Relaxed structures: Fm-3m NaBr(100) on I-4 ZnIn2Se4(001)

4 cells of NaBr(100) on 2 of ZnIn2Se4(001), with [001] along [010]; the film is strained by −3.1% and −3.1% in the plane and +1.3% along its normal. The learned potential PET-MAD placed the film on the substrate, for up to three pairs of terminations. DFT then relaxed up to 6 Å on each side of the interface, with the rest of the substrate held and the rest of the film rigid, and the same atoms of each slab alone.

The interface (28 Br, 16 In, 28 Na, 32 Se and 8 Zn atoms), relaxed in r2SCAN+rVV10:
112
Lattice="0 5.7044 0 -11.4088 0 0 0 0 56" pbc="T T F"
Se -6.979 1.73 7.296
Se -10.137 3.967 7.289
Se -1.123 1.814 7.479
Se -4.58 3.88 7.472
In -2.841 5.69 7.594
Zn -8.557 2.855 8.75
In -6.036 0.055 8.882
In -11.07 5.643 8.884
Zn -2.853 2.849 9.053
Se -4.12 1.234 10.392
Se -1.585 4.466 10.389
Se -9.683 1.389 10.471
Se -7.427 4.317 10.47
In -5.704 2.852 11.751
In 0 2.852 11.751
Se -7.207 1.229 13.12
Se -1.502 1.229 13.12
Se -9.907 4.476 13.12
Se -4.202 4.476 13.12
Zn -5.704 0 14.638
Zn 0 0 14.638
In -8.557 2.852 14.638
In -2.852 2.852 14.638
Se -10.18 1.502 16.155
Se -4.476 1.502 16.155
Se -6.933 4.202 16.155
Se -1.229 4.202 16.155
In -8.557 0 17.525
In -2.852 0 17.525
Se -7.054 1.624 18.894
Se -1.35 1.624 18.894
Se -10.059 4.081 18.894
Se -4.354 4.081 18.894
In -5.704 0 20.411
In 0 0 20.411
Zn -8.557 2.852 20.411
Zn -2.852 2.852 20.411
Se -9.785 1.35 21.929
Se -4.081 1.35 21.929
Se -7.328 4.354 21.929
Se -1.624 4.354 21.929
In -5.704 2.852 23.298
In 0 2.852 23.298
Se -7.219 1.161 24.632
Se -1.547 1.261 24.634
Se -4.156 4.44 24.635
Se -9.894 4.54 24.634
In -8.557 2.849 26.04
Zn -5.535 0.056 26.127
Zn -0.171 5.644 26.128
In -2.852 2.85 26.305
Se -4.529 1.517 27.686
Se -10.313 1.683 27.673
Se -6.803 4.015 27.673
Se -1.176 4.182 27.687
In -8.56 5.699 28.313
Na -4.211 1.353 30.506
Na -1.501 4.33 30.508
Br -9.868 4.436 30.548
Br -7.253 1.252 30.551
Br -1.43 1.465 30.847
Na -10.133 1.625 30.841
Na -6.989 4.063 30.84
Br -4.282 4.218 30.847
Br -4.335 1.394 33.733
Na -1.479 1.428 33.704
Br -9.972 1.459 33.731
Br -7.163 4.216 33.73
Na -4.247 4.247 33.704
Br -1.391 4.282 33.734
Na -7.135 1.357 33.766
Na -10 4.319 33.764
Na -9.995 1.411 36.716
Br -7.143 1.411 36.716
Na -4.291 1.411 36.716
Br -1.438 1.411 36.716
Br -9.995 4.264 36.716
Na -7.143 4.264 36.716
Br -4.291 4.264 36.716
Na -1.438 4.264 36.716
Br -9.995 1.411 39.7
Na -7.143 1.411 39.7
Br -4.291 1.411 39.7
Na -1.438 1.411 39.7
Na -9.995 4.264 39.7
Br -7.143 4.264 39.7
Na -4.291 4.264 39.7
Br -1.438 4.264 39.7
Na -9.995 1.411 42.685
Br -7.143 1.411 42.685
Na -4.291 1.411 42.685
Br -1.438 1.411 42.685
Br -9.995 4.264 42.685
Na -7.143 4.264 42.685
Br -4.291 4.264 42.685
Na -1.438 4.264 42.685
Br -9.988 1.412 45.649
Br -4.284 1.412 45.649
Br -7.136 4.264 45.649
Br -1.432 4.264 45.649
Na -7.133 1.415 45.689
Na -1.429 1.415 45.689
Na -9.985 4.268 45.689
Na -4.281 4.268 45.689
Na -9.989 1.412 48.576
Na -4.284 1.412 48.576
Na -7.137 4.265 48.576
Na -1.432 4.265 48.576
Br -7.136 1.411 48.728
Br -1.432 1.411 48.728
Br -9.989 4.263 48.728
Br -4.284 4.263 48.728

The strained slab of Fm-3m NaBr(100) alone (28 Br and 28 Na atoms), relaxed in r2SCAN+rVV10:
56
Lattice="0 5.7044 0 -11.4088 0 0 0 0 32" pbc="T T F"
Br -7.143 1.406 6.978
Br -1.439 1.404 6.979
Br -9.997 4.257 6.978
Br -4.292 4.258 6.981
Na -9.996 1.406 7.131
Na -4.291 1.407 7.135
Na -7.145 4.259 7.13
Na -1.44 4.257 7.133
Br -10.001 1.402 10.048
Na -7.149 1.406 9.999
Br -4.296 1.402 10.049
Na -1.444 1.402 9.999
Na -10 4.256 9.999
Br -7.148 4.256 10.049
Na -4.298 4.253 9.99
Br -1.445 4.253 10.049
Na -10.005 1.403 13.01
Br -7.152 1.403 13.01
Na -4.3 1.403 13.01
Br -1.448 1.403 13.01
Br -10.005 4.255 13.01
Na -7.152 4.255 13.01
Br -4.3 4.255 13.01
Na -1.448 4.255 13.01
Br -10.005 1.403 15.995
Na -7.152 1.403 15.995
Br -4.3 1.403 15.995
Na -1.448 1.403 15.995
Na -10.005 4.255 15.995
Br -7.152 4.255 15.995
Na -4.3 4.255 15.995
Br -1.448 4.255 15.995
Na -10.005 1.403 18.979
Br -7.152 1.403 18.979
Na -4.3 1.403 18.979
Br -1.448 1.403 18.979
Br -10.005 4.255 18.979
Na -7.152 4.255 18.979
Br -4.3 4.255 18.979
Na -1.448 4.255 18.979
Br -9.998 1.404 21.943
Br -4.294 1.404 21.943
Br -7.146 4.256 21.943
Br -1.441 4.256 21.943
Na -7.143 1.407 21.984
Na -1.438 1.407 21.984
Na -9.995 4.259 21.984
Na -4.29 4.259 21.984
Na -9.998 1.404 24.87
Na -4.294 1.404 24.87
Na -7.146 4.256 24.87
Na -1.442 4.256 24.87
Br -7.146 1.402 25.022
Br -1.442 1.402 25.022
Br -9.998 4.255 25.022
Br -4.294 4.255 25.022
